Relaxed structures from a DFT study of a vacancy of O next to interstitial H in TiO2 (I41/amd)

They can include metastable forms, forms that only their symmetry keeps from distorting, and reference structures, such as a clean host or a free molecule. Many lattices were held, and may come from another functional. Learned potentials proposed many of the starting structures, and made any amorphous part.

A supercell with the defect (1 H, 107 O and 54 Ti atoms, charge +1), relaxed in r2SCAN:
162
Lattice="-3.7775 7.5551 9.5809 -7.5551 3.7775 -9.5809 -13.2214 -1.8888 4.7904" pbc="T T T"
O -15.117 2.833 -6.391
O -11.341 2.833 -6.391
O -7.556 2.832 -6.403
Ti -13.24 2.834 -5.982
Ti -9.48 2.842 -5.984
Ti -5.634 2.835 -5.981
O -13.222 4.724 -5.58
O -9.44 4.722 -5.583
O -16.994 2.832 -3.997
O -13.227 2.833 -3.999
O -9.448 2.834 -4.003
O -5.662 2.834 -4.002
O -9.45 6.611 -4.001
Ti -16.996 4.719 -3.595
Ti -13.222 4.725 -3.596
Ti -9.438 4.726 -3.589
O -15.11 4.725 -3.187
O -11.333 4.712 -3.184
O -7.555 4.722 -3.185
O -16.992 0.942 -1.598
O -13.215 0.942 -1.6
O -9.441 0.943 -1.603
O -5.663 0.943 -1.604
O -1.874 0.881 -1.594
O -20.776 4.717 -1.619
O -16.999 4.728 -1.607
O -13.219 4.715 -1.604
O -9.445 4.715 -1.606
O -5.666 4.721 -1.604
O -13.206 8.561 -1.596
O -9.461 8.56 -1.597
Ti -15.095 0.945 -1.191
Ti -11.329 0.923 -1.196
Ti -7.55 0.945 -1.192
Ti -3.778 0.943 -1.195
Ti -18.881 4.722 -1.196
Ti -15.108 4.726 -1.198
Ti -11.335 4.668 -1.209
Ti -7.555 4.722 -1.195
Ti -11.336 8.399 -1.214
O -18.887 2.832 -0.792
O -15.109 2.834 -0.789
O -11.328 2.824 -0.784
O -7.552 2.834 -0.788
O -3.76 2.829 -0.795
O -18.891 6.61 -0.792
O -15.09 6.616 -0.796
O -11.332 6.598 -0.805
O -7.572 6.615 -0.795
H -11.341 10.388 -0.814
O -11.333 8.558 0.715
O -15.1 0.943 0.797
O -11.339 0.94 0.8
O -7.559 0.945 0.793
O -3.788 0.944 0.792
O -18.891 4.721 0.787
O -15.111 4.727 0.788
O -11.332 4.731 0.792
O -7.562 4.725 0.79
O -15.121 8.501 0.79
Ti -18.887 2.834 1.199
Ti -15.115 2.833 1.193
Ti -11.327 2.818 1.213
Ti -7.554 2.833 1.198
Ti -3.778 2.831 1.195
Ti -22.663 6.615 1.193
Ti -18.889 6.609 1.198
Ti -15.114 6.612 1.193
Ti -11.33 6.592 1.206
Ti -7.555 6.613 1.192
Ti -15.123 10.387 1.195
Ti -11.332 10.388 1.274
O -16.999 2.835 1.604
O -9.445 2.837 1.607
O -5.667 2.838 1.606
O -13.221 2.852 1.606
O -20.784 6.602 1.611
O -17.002 6.613 1.602
O -13.216 6.641 1.596
O -9.451 6.639 1.598
O -13.229 10.39 1.601
O -11.351 -1.01 3.197
O -15.109 2.84 3.185
O -11.335 2.834 3.187
O -7.556 2.829 3.189
O -3.775 2.836 3.182
O -18.89 6.607 3.185
O -15.108 6.607 3.18
O -11.334 6.613 3.172
O -7.558 6.606 3.18
Ti -9.45 -0.947 3.599
Ti -13.226 -0.841 3.579
Ti -17 2.834 3.594
Ti -9.441 2.836 3.596
Ti -5.669 2.834 3.593
Ti -1.897 2.831 3.592
Ti -13.229 2.891 3.58
Ti -20.778 6.615 3.594
Ti -17.003 6.611 3.591
Ti -13.23 6.637 3.588
Ti -9.439 6.614 3.596
Ti -5.667 6.61 3.584
O -9.462 0.941 3.998
O -13.224 0.958 3.986
O -16.998 4.722 3.998
O -13.216 4.733 4
O -9.446 4.724 3.999
O -5.667 4.722 3.999
O -20.76 8.499 4.005
O -17 8.498 4.001
O -13.221 8.505 3.999
O -9.444 8.501 4.002
O -13.221 -1.001 5.508
O -16.997 2.83 5.578
O -13.221 2.827 5.581
O -9.445 2.832 5.58
O -5.662 2.836 5.584
O -20.77 6.612 5.581
O -16.997 6.609 5.578
O -13.219 6.615 5.578
O -9.437 6.611 5.581
O -5.671 6.609 5.574
Ti -13.219 0.962 5.998
Ti -16.999 4.721 5.982
Ti -13.214 4.735 6.001
Ti -9.44 4.719 5.988
Ti -5.667 4.727 5.98
Ti -20.763 8.497 5.988
Ti -16.995 8.498 5.985
Ti -13.216 8.504 5.997
Ti -9.441 8.498 5.992
O -15.104 0.921 6.387
O -11.338 0.922 6.388
O -18.889 4.722 6.391
O -15.108 4.721 6.392
O -11.329 4.723 6.395
O -7.55 4.715 6.4
O -3.778 4.722 6.387
O -22.659 8.5 6.393
O -18.882 8.498 6.403
O -15.108 8.497 6.4
O -11.329 8.502 6.397
O -7.549 8.509 6.402
O -16.999 4.719 7.972
O -13.219 4.725 7.972
O -9.442 4.72 7.977
Ti -15.114 4.713 8.373
Ti -11.329 4.722 8.387
Ti -7.555 4.728 8.384
O -15.102 2.831 8.786
O -18.886 6.608 8.792
O -15.105 6.606 8.792
O -11.33 6.61 8.795
O -7.569 6.611 8.795
O -15.111 4.718 10.364
O -11.344 4.72 10.373
Ti -18.889 6.6 10.772
Ti -15.11 6.596 10.778
Ti -11.337 6.61 10.779
O -17 6.607 11.181
O -13.23 6.616 11.195
O -9.453 6.61 11.191
